Relaxed crystal structures

BaC6 (P63/mmc), relaxed in r2SCAN+rVV10:
{"group": "P6_3/mmc", "cell": {"a": 4.312, "c": 10.556}, "sites": [["Ba", "2c", "1/3", "2/3", 0.25], ["C", "12i", 0.3334, 0, 0]]}

Zr2TlC (P63/mmc), relaxed in r2SCAN+rVV10:
{"group": "P6_3/mmc", "cell": {"a": 3.37, "c": 14.931}, "sites": [["Zr", "4f", "1/3", "2/3", 0.0824], ["Tl", "2d", "1/3", "2/3", 0.75], ["C", "2a", 0, 0, 0]]}

SrC6 (P63/mmc), relaxed in r2SCAN+rVV10:
{"group": "P6_3/mmc", "cell": {"a": 4.316, "c": 9.826}, "sites": [["Sr", "2c", "1/3", "2/3", 0.25], ["C", "12i", 0.3334, 0, 0]]}

CsC6 (P63/mmc), relaxed in r2SCAN+rVV10:
{"group": "P6_3/mmc", "cell": {"a": 4.296, "c": 11.791}, "sites": [["Cs", "2c", "1/3", "2/3", 0.25], ["C", "12i", 0.3334, 0, 0]]}

NaC3 (P63/mmc), relaxed in r2SCAN+rVV10:
{"group": "P6_3/mmc", "cell": {"a": 4.28, "c": 15.411}, "sites": [["Na", "4f", "1/3", "2/3", 0.0881], ["C", "12j", 0.3333, 0, 0.25]]}

KC2 (P63/mmc), relaxed in r2SCAN+rVV10:
{"group": "P6_3/mmc", "cell": {"a": 4.305, "c": 26.505}, "sites": [["K", "4f", "1/3", "2/3", 0.102], ["K", "2d", "1/3", "2/3", 0.75], ["C", "12i", 0.3333, 0, 0]]}

CsC2 (P63/mmc), no spin, relaxed in r2SCAN+rVV10:
{"group": "P6_3/mmc", "cell": {"a": 4.323, "c": 31.408}, "sites": [["Cs", "4f", "1/3", "2/3", 0.0929], ["Cs", "2d", "1/3", "2/3", 0.75], ["C", "12i", 0.3334, 0, 0]]}

RbC2 (P63/mmc), relaxed in r2SCAN+rVV10:
{"group": "P6_3/mmc", "cell": {"a": 4.313, "c": 28.823}, "sites": [["Rb", "4f", "1/3", "2/3", 0.0986], ["Rb", "2d", "1/3", "2/3", 0.75], ["C", "12i", 0.3333, 0, 0]]}

YbC6 (P63/mmc), relaxed in r2SCAN+rVV10:
{"group": "P6_3/mmc", "cell": {"a": 4.322, "c": 8.775}, "sites": [["Yb", "2c", "1/3", "2/3", 0.25], ["C", "12i", 0.3333, 0, 0]]}

CaC6 (P63/mmc), no spin, relaxed in r2SCAN+rVV10:
{"group": "P6_3/mmc", "cell": {"a": 4.327, "c": 8.869}, "sites": [["Ca", "2c", "1/3", "2/3", 0.25], ["C", "12i", 0.3333, 0, 0]]}
